Relaxed structures: P4/mcc TaTe4(100) on Im-3m W(110)

2 cells of TaTe4(100) on 12 of W(110), with [010] along [001]; the film is strained by −2.4% and −3.6% in the plane and +0.9% along its normal. The learned potential PET-MAD placed the film on the substrate, for up to three pairs of terminations. DFT then relaxed up to 6 Å on each side of the interface, with the rest of the substrate held and the rest of the film rigid, and the same atoms of each slab alone.

The interface (8 Ta, 32 Te and 72 W atoms), relaxed in r2SCAN+rVV10:
112
Lattice="-3.6475 -5.1584 0 10.9426 -7.7376 0 0 0 40.32" pbc="T T F"
W 5.472 -11.604 7.293
W 1.825 -9.024 7.293
W 4.56 -9.024 7.293
W 7.296 -9.024 7.293
W -1.823 -6.445 7.293
W 0.913 -6.445 7.293
W 3.648 -6.445 7.293
W 6.384 -6.445 7.293
W -2.735 -3.866 7.293
W 0.001 -3.866 7.293
W 2.737 -3.866 7.293
W -0.911 -1.287 7.293
W 3.649 -10.315 9.444
W 6.384 -10.315 9.444
W 0.001 -7.736 9.444
W 2.737 -7.736 9.444
W 5.473 -7.736 9.444
W 8.208 -7.736 9.444
W -3.646 -5.157 9.444
W -0.911 -5.157 9.444
W 1.825 -5.157 9.444
W 4.561 -5.157 9.444
W -1.823 -2.578 9.444
W 0.913 -2.578 9.444
W 4.559 -9.027 11.672
W 7.295 -9.027 11.672
W 0.912 -6.448 11.672
W 3.648 -6.448 11.672
W 6.383 -6.448 11.672
W 9.119 -6.448 11.672
W -2.736 -3.869 11.672
W 0 -3.869 11.672
W 2.736 -3.869 11.672
W 5.471 -3.869 11.672
W -0.912 -1.29 11.672
W 1.824 -1.29 11.672
W 3.65 -10.313 13.902
W 6.383 -10.314 13.918
W 9.113 -10.309 13.903
W 0.002 -7.735 13.91
W 2.738 -7.736 13.919
W 5.472 -7.736 13.913
W 8.212 -7.738 13.907
W -3.646 -5.155 13.909
W -0.914 -5.161 13.906
W 1.832 -5.161 13.903
W 4.556 -5.154 13.908
W 0.912 -2.579 13.902
W 5.471 -11.585 16.136
W 1.842 -9.02 16.136
W 6.387 -6.441 16.09
W -0.002 -3.87 16.072
W 1.822 -1.291 16.133
W 8.193 -11.61 16.162
W 4.567 -9.015 16.163
W 7.3 -9.03 16.175
W 10.03 -9.015 16.153
W 0.912 -6.462 16.162
W 3.642 -6.443 16.175
W 2.746 -3.864 16.153
W 5.528 -7.656 18.308
W 8.235 -7.706 18.327
W 7.253 -5.216 18.275
W -0.877 -5.107 18.28
W 1.78 -5.133 18.318
W 4.578 -5.12 18.328
W -1.787 -2.611 18.318
W 0.873 -2.633 18.274
W 7.293 -12.893 18.357
W 6.392 -10.311 18.419
W 0.002 -7.737 18.357
W 2.737 -7.726 18.419
Te 4.495 -9.11 20.441
Te 1.811 -1.296 20.429
Te 8.153 -9.27 20.558
Te 3.129 -5.715 20.559
Te 6.691 -11.918 22.743
Te 1.096 -7.962 22.743
Te -0.062 -3.927 22.682
Te 5.595 -7.532 23.449
Ta 0.387 -5.874 24.53
Ta -2.047 -4.152 24.53
Ta 6.434 -10.079 24.625
Ta 2.914 -7.59 24.625
Te 1.514 -1.697 24.701
Te 8.853 -9.092 24.826
Te 3.039 -4.981 24.827
Te 7.199 -5.265 24.878
Te 5.077 -8.265 26.518
Te 6.882 -11.835 26.668
Te 1.108 -7.753 26.668
Te -0.225 -4.157 26.672
Te 7.915 -10.045 28.781
Te 4.001 -9.781 28.78
Te 2.444 -6.176 28.781
Te -1.47 -5.912 28.78
Te 9.752 -7.454 30.001
Te 5.819 -7.212 29.997
Te 4.281 -3.585 30.001
Te 0.347 -3.343 29.997
Ta 5.965 -9.913 30.919
Ta 3.228 -7.98 30.918
Ta 0.493 -6.045 30.919
Ta -2.243 -4.111 30.918
Te 8.524 -9.192 32.044
Te 7.048 -5.477 32.038
Te 3.053 -5.323 32.044
Te 1.577 -1.608 32.038
Te 6.951 -11.418 33.147
Te 4.978 -8.407 33.145
Te 1.479 -7.55 33.147
Te -0.494 -4.538 33.145

The strained slab of P4/mcc TaTe4(100) alone (8 Ta and 32 Te atoms), relaxed in r2SCAN+rVV10:
40
Lattice="-3.6475 -5.1584 0 10.9426 -7.7376 0 0 0 24" pbc="T T F"
Te 7.787 -10.192 6.47
Te 4.299 -9.321 6.47
Te 2.316 -6.323 6.47
Te -1.172 -5.452 6.47
Te 9.865 -7.253 7.606
Te 5.869 -7.102 7.605
Te 4.394 -3.384 7.606
Te 0.397 -3.233 7.605
Ta 6.043 -9.756 8.709
Ta 3.307 -7.822 8.709
Ta 0.572 -5.888 8.709
Ta -2.164 -3.953 8.709
Te 8.636 -8.991 9.643
Te 7.098 -5.364 9.643
Te 3.165 -5.122 9.643
Te 1.626 -1.495 9.643
Te 6.853 -11.513 10.87
Te 5.233 -8.001 10.87
Te 1.382 -7.644 10.87
Te -0.238 -4.132 10.87
Te 4.087 -9.626 13.049
Te -1.384 -5.757 13.049
Te 8.001 -9.889 13.051
Te 2.53 -6.021 13.051
Te 9.838 -7.299 14.27
Te 5.905 -7.057 14.267
Te 4.367 -3.43 14.27
Te 0.434 -3.188 14.267
Ta 6.051 -9.758 15.189
Ta 3.314 -7.824 15.187
Ta 0.579 -5.889 15.189
Ta -2.157 -3.956 15.187
Te 8.61 -9.036 16.314
Te 7.134 -5.322 16.307
Te 3.139 -5.168 16.314
Te 1.663 -1.453 16.307
Te 7.037 -11.263 17.416
Te 5.064 -8.252 17.415
Te 1.565 -7.394 17.416
Te -0.407 -4.383 17.415
